Relaxed structures: P4/mmm TiAl(001) on P63/mmc SrCuAs(10-10)

9 cells of TiAl(001) on 2 of SrCuAs(10-10), with [010] along [1-210]; the film is strained by +1.1% and +0.8% in the plane and −1.0% along its normal. The learned potential PET-MAD placed the film on the substrate, for up to three pairs of terminations. DFT then relaxed up to 6 Å on each side of the interface, with the rest of the substrate held and the rest of the film rigid, and the same atoms of each slab alone.

The interface (27 Al, 24 As, 24 Cu, 24 Sr and 27 Ti atoms), relaxed in r2SCAN+rVV10:
126
Lattice="8.484 0 0 0 8.5123 0 0 0 48" pbc="T T F"
Cu 2.121 6.383 7.149
Cu 6.363 6.383 7.149
As 0 6.378 7.984
As 4.242 6.378 7.984
Sr 2.124 0.025 9.255
Sr 6.366 0.025 9.255
Sr 2.122 4.232 9.253
Sr 6.364 4.232 9.253
As 0.001 2.127 10.378
As 4.243 2.127 10.378
Cu 4.239 6.385 10.423
Cu 8.482 6.385 10.423
Cu 2.122 2.131 11.645
Cu 6.364 2.131 11.645
As 2.119 6.383 11.635
As 6.361 6.383 11.635
Sr 0 0 12.864
Sr 4.242 0 12.864
Sr 0 4.256 12.864
Sr 4.242 4.256 12.864
As 2.121 2.128 14.089
As 6.363 2.128 14.089
Cu 2.121 6.384 14.089
Cu 6.363 6.384 14.089
Cu 0 2.128 15.314
Cu 4.242 2.128 15.314
As 0 6.384 15.314
As 4.242 6.384 15.314
Sr 2.121 0 16.538
Sr 6.363 0 16.538
Sr 2.121 4.256 16.538
Sr 6.363 4.256 16.538
As 0 2.128 17.763
As 4.242 2.128 17.763
Cu 0 6.384 17.763
Cu 4.242 6.384 17.763
Cu 2.121 2.128 18.987
Cu 6.363 2.128 18.987
As 2.121 6.384 18.987
As 6.363 6.384 18.987
Sr 0 0 20.212
Sr 4.242 0 20.212
Sr 0 4.256 20.212
Sr 4.242 4.256 20.212
As 2.121 2.128 21.436
As 6.363 2.128 21.436
Cu 2.121 6.384 21.436
Cu 6.363 6.384 21.436
Cu 0 2.128 22.661
Cu 4.242 2.128 22.661
As 0 6.384 22.661
As 4.242 6.384 22.661
Sr 2.121 4.274 23.87
Sr 6.363 4.257 23.889
Sr 2.121 8.493 23.871
Sr 6.363 8.51 23.889
As 4.297 2.128 25.136
As 8.429 2.128 25.136
Cu 0.009 6.383 25.079
Cu 4.233 6.384 25.079
Cu 2.121 2.127 26.058
As 2.121 6.383 26.29
As 6.364 6.383 26.265
Cu 6.363 2.127 26.464
Sr 4.271 4.433 27.611
Sr 8.457 4.432 27.611
Sr 4.271 8.332 27.612
Sr 8.456 8.333 27.612
As 2.123 2.122 28.363
As 6.366 2.125 29.09
Cu 0.271 2.129 29.601
Cu 3.978 2.129 29.597
Ti 2.124 0.692 30.926
Ti 2.124 3.561 30.927
Ti 2.122 6.383 30.998
Ti 4.965 6.382 31.122
Ti 7.764 6.382 31.121
Ti 5.043 0.633 31.165
Ti 7.687 0.632 31.165
Ti 5.043 3.621 31.167
Ti 7.685 3.622 31.167
Al 0.732 2.126 32.956
Al 3.514 2.126 32.956
Al 0.749 4.98 32.971
Al 3.497 4.98 32.971
Al 0.749 7.786 32.97
Al 3.497 7.786 32.971
Al 6.365 2.126 33.062
Al 6.364 5.006 33.066
Al 6.365 7.76 33.065
Ti 2.123 0.712 34.99
Ti 4.931 0.708 34.984
Ti 7.798 0.708 34.984
Ti 2.123 3.541 34.99
Ti 4.931 3.545 34.984
Ti 7.798 3.545 34.984
Ti 2.123 6.383 34.988
Ti 4.934 6.383 35.008
Ti 7.795 6.383 35.009
Al 0.709 2.127 36.977
Al 3.537 2.127 36.977
Al 6.365 2.127 36.977
Al 0.709 4.964 36.977
Al 3.537 4.964 36.977
Al 6.365 4.964 36.977
Al 0.709 7.802 36.977
Al 3.537 7.802 36.977
Al 6.365 7.802 36.977
Ti 2.122 0.708 38.987
Ti 4.95 0.708 38.987
Ti 7.778 0.708 38.987
Ti 2.122 3.545 38.987
Ti 4.95 3.545 38.987
Ti 7.778 3.545 38.987
Ti 2.122 6.382 38.987
Ti 4.95 6.382 38.987
Ti 7.778 6.382 38.987
Al 0.707 2.127 40.876
Al 3.535 2.127 40.876
Al 6.363 2.127 40.876
Al 0.707 4.964 40.876
Al 3.535 4.964 40.876
Al 6.363 4.964 40.876
Al 0.707 7.802 40.876
Al 3.535 7.802 40.876
Al 6.363 7.802 40.876

The strained slab of P4/mmm TiAl(001) alone (27 Al and 27 Ti atoms), relaxed in r2SCAN+rVV10:
54
Lattice="8.484 0 0 0 8.5123 0 0 0 23.04" pbc="T T F"
Ti 2.124 0.706 6.604
Ti 4.952 0.706 6.604
Ti 7.779 0.706 6.604
Ti 2.124 3.542 6.604
Ti 4.952 3.542 6.604
Ti 7.779 3.542 6.604
Ti 2.124 6.38 6.604
Ti 4.953 6.38 6.604
Ti 7.779 6.38 6.604
Al 0.71 2.124 8.517
Al 3.538 2.124 8.517
Al 6.366 2.124 8.518
Al 0.71 4.961 8.517
Al 3.538 4.961 8.517
Al 6.366 4.961 8.517
Al 0.71 7.799 8.517
Al 3.538 7.799 8.517
Al 6.366 7.799 8.518
Ti 2.124 0.705 10.53
Ti 4.952 0.705 10.53
Ti 7.78 0.705 10.53
Ti 2.124 3.543 10.53
Ti 4.952 3.543 10.53
Ti 7.78 3.543 10.53
Ti 2.124 6.38 10.529
Ti 4.952 6.38 10.53
Ti 7.78 6.38 10.53
Al 0.71 2.124 12.508
Al 3.538 2.124 12.508
Al 6.366 2.124 12.508
Al 0.71 4.961 12.508
Al 3.538 4.961 12.508
Al 6.366 4.961 12.508
Al 0.71 7.799 12.508
Al 3.538 7.799 12.508
Al 6.366 7.799 12.508
Ti 2.123 0.705 14.518
Ti 4.952 0.705 14.518
Ti 7.779 0.705 14.518
Ti 2.123 3.542 14.518
Ti 4.952 3.542 14.518
Ti 7.779 3.542 14.518
Ti 2.123 6.38 14.518
Ti 4.952 6.38 14.518
Ti 7.779 6.38 14.518
Al 0.709 2.124 16.407
Al 3.537 2.124 16.407
Al 6.365 2.124 16.407
Al 0.709 4.962 16.407
Al 3.537 4.962 16.407
Al 6.365 4.962 16.407
Al 0.709 7.799 16.407
Al 3.537 7.799 16.407
Al 6.365 7.799 16.407

The interface (27 Al, 24 As, 24 Cu, 24 Sr and 27 Ti atoms), relaxed in r2SCAN+rVV10:
126
Lattice="8.484 0 0 0 8.5123 0 0 0 48" pbc="T T F"
Cu 2.121 6.383 7.15
Cu 6.363 6.383 7.15
As 0 6.378 7.985
As 4.242 6.378 7.985
Sr 2.124 0.025 9.255
Sr 6.366 0.025 9.255
Sr 2.122 4.232 9.253
Sr 6.364 4.232 9.253
As 0.001 2.127 10.379
As 4.243 2.127 10.379
Cu 4.239 6.385 10.424
Cu 8.482 6.385 10.424
Cu 2.122 2.131 11.646
Cu 6.364 2.131 11.646
As 2.119 6.383 11.635
As 6.361 6.383 11.635
Sr 0 0 12.865
Sr 4.242 0 12.865
Sr 0 4.256 12.865
Sr 4.242 4.256 12.865
As 2.121 2.128 14.089
As 6.363 2.128 14.089
Cu 2.121 6.384 14.089
Cu 6.363 6.384 14.089
Cu 0 2.128 15.314
Cu 4.242 2.128 15.314
As 0 6.384 15.314
As 4.242 6.384 15.314
Sr 2.121 0 16.538
Sr 6.363 0 16.538
Sr 2.121 4.256 16.538
Sr 6.363 4.256 16.538
As 0 2.128 17.763
As 4.242 2.128 17.763
Cu 0 6.384 17.763
Cu 4.242 6.384 17.763
Cu 2.121 2.128 18.988
Cu 6.363 2.128 18.988
As 2.121 6.384 18.988
As 6.363 6.384 18.988
Sr 0 0 20.212
Sr 4.242 0 20.212
Sr 0 4.256 20.212
Sr 4.242 4.256 20.212
As 2.121 2.128 21.437
As 6.363 2.128 21.437
Cu 2.121 6.384 21.437
Cu 6.363 6.384 21.437
Cu 0 2.128 22.661
Cu 4.242 2.128 22.661
As 0 6.384 22.661
As 4.242 6.384 22.661
Sr 2.119 0.002 23.896
Sr 2.119 4.272 23.896
Sr 6.361 4.284 23.875
Sr 6.361 8.495 23.87
As 0.04 2.142 25.12
As 4.194 2.142 25.12
Cu 4.239 6.408 25.094
Cu 8.479 6.408 25.094
Cu 6.359 2.12 26.057
As 2.116 6.412 26.301
As 6.358 6.409 26.3
Cu 2.117 2.133 26.399
Sr 4.236 4.444 27.61
Sr 8.475 4.441 27.608
Sr 4.233 8.373 27.682
Sr 8.477 8.375 27.681
As 6.349 2.104 28.358
As 2.11 2.174 28.85
Cu 4.537 2.279 29.777
Cu 8.161 2.279 29.773
Al 6.344 0.845 30.933
Al 6.339 6.539 30.928
Al 6.343 3.724 30.956
Al 0.676 6.545 30.977
Al 3.517 6.545 30.974
Al 3.444 3.811 31.147
Al 0.766 0.763 31.161
Al 3.426 0.766 31.155
Al 0.747 3.815 31.151
Ti 4.923 2.288 32.875
Ti 7.756 2.288 32.878
Ti 2.098 5.139 32.989
Ti 4.952 5.165 32.983
Ti 7.724 5.165 32.985
Ti 2.098 7.939 33.004
Ti 4.952 7.932 32.965
Ti 7.725 7.931 32.968
Ti 2.097 2.29 33.092
Al 0.656 0.865 34.984
Al 3.538 0.865 34.983
Al 6.338 0.882 34.965
Al 0.657 3.714 34.984
Al 3.537 3.714 34.983
Al 6.338 3.699 34.966
Al 0.671 6.546 34.994
Al 3.523 6.546 34.994
Al 6.338 6.549 34.992
Ti 2.097 2.29 36.949
Ti 4.925 2.29 36.949
Ti 7.753 2.29 36.949
Ti 2.097 5.127 36.949
Ti 4.925 5.127 36.949
Ti 7.753 5.127 36.949
Ti 2.097 7.964 36.949
Ti 4.925 7.964 36.949
Ti 7.753 7.964 36.949
Al 0.684 0.874 38.947
Al 3.512 0.874 38.947
Al 6.34 0.874 38.947
Al 0.684 3.711 38.947
Al 3.512 3.711 38.947
Al 6.34 3.711 38.947
Al 0.684 6.549 38.947
Al 3.512 6.549 38.947
Al 6.34 6.549 38.947
Ti 2.094 2.288 40.84
Ti 4.922 2.288 40.84
Ti 7.75 2.288 40.84
Ti 2.094 5.126 40.84
Ti 4.922 5.126 40.84
Ti 7.75 5.126 40.84
Ti 2.094 7.963 40.84
Ti 4.922 7.963 40.84
Ti 7.75 7.963 40.84

The strained slab of P4/mmm TiAl(001) alone (27 Al and 27 Ti atoms), relaxed in r2SCAN+rVV10:
54
Lattice="8.484 0 0 0 8.5123 0 0 0 23.04" pbc="T T F"
Al 0.667 0.903 6.624
Al 3.495 0.903 6.624
Al 6.323 0.903 6.624
Al 0.667 3.74 6.624
Al 3.495 3.74 6.624
Al 6.323 3.74 6.624
Al 0.667 6.577 6.624
Al 3.495 6.577 6.624
Al 6.323 6.577 6.624
Ti 2.081 2.321 8.494
Ti 4.909 2.321 8.494
Ti 7.737 2.321 8.494
Ti 2.081 5.159 8.494
Ti 4.909 5.159 8.494
Ti 7.737 5.159 8.494
Ti 2.081 7.996 8.494
Ti 4.909 7.996 8.494
Ti 7.737 7.996 8.494
Al 0.667 0.903 10.533
Al 3.495 0.903 10.533
Al 6.323 0.903 10.533
Al 0.667 3.74 10.533
Al 3.495 3.74 10.533
Al 6.323 3.74 10.533
Al 0.667 6.577 10.533
Al 3.495 6.577 10.533
Al 6.323 6.577 10.533
Ti 2.082 2.321 12.513
Ti 4.909 2.321 12.513
Ti 7.737 2.321 12.513
Ti 2.082 5.159 12.513
Ti 4.909 5.159 12.513
Ti 7.737 5.159 12.513
Ti 2.082 7.996 12.513
Ti 4.909 7.996 12.513
Ti 7.737 7.996 12.513
Al 0.668 0.905 14.511
Al 3.496 0.905 14.511
Al 6.324 0.905 14.511
Al 0.668 3.743 14.511
Al 3.496 3.743 14.511
Al 6.324 3.743 14.511
Al 0.668 6.58 14.511
Al 3.496 6.58 14.511
Al 6.324 6.58 14.511
Ti 2.079 2.32 16.404
Ti 4.907 2.32 16.404
Ti 7.735 2.32 16.404
Ti 2.079 5.158 16.404
Ti 4.907 5.158 16.404
Ti 7.735 5.158 16.404
Ti 2.079 7.995 16.404
Ti 4.907 7.995 16.404
Ti 7.735 7.995 16.404
